Relaxed crystal structures

Na2Ti3O7 (P21/m), relaxed in HSE06:
{"group": "P2_1/m", "cell": {"a": 8.46, "b": 3.779, "c": 9.185, "beta": 100.56}, "sites": [["Na", "2e", 0.0917, 0.25, 0.1129], ["Na", "2e", 0.9042, 0.25, 0.6063], ["Ti", "2e", 0.2487, 0.25, 0.8268], ["Ti", "2e", 0.36, 0.25, 0.5249], ["Ti", "2e", 0.4628, 0.25, 0.2146], ["O", "2e", 0.0504, 0.25, 0.8511], ["O", "2e", 0.1765, 0.25, 0.5949], ["O", "2e", 0.2821, 0.25, 0.3243], ["O", "2e", 0.3444, 0.25, 0.0386], ["O", "2e", 0.4852, 0.25, 0.7457], ["O", "2e", 0.5874, 0.25, 0.4565], ["O", "2e", 0.6899, 0.25, 0.18]]}
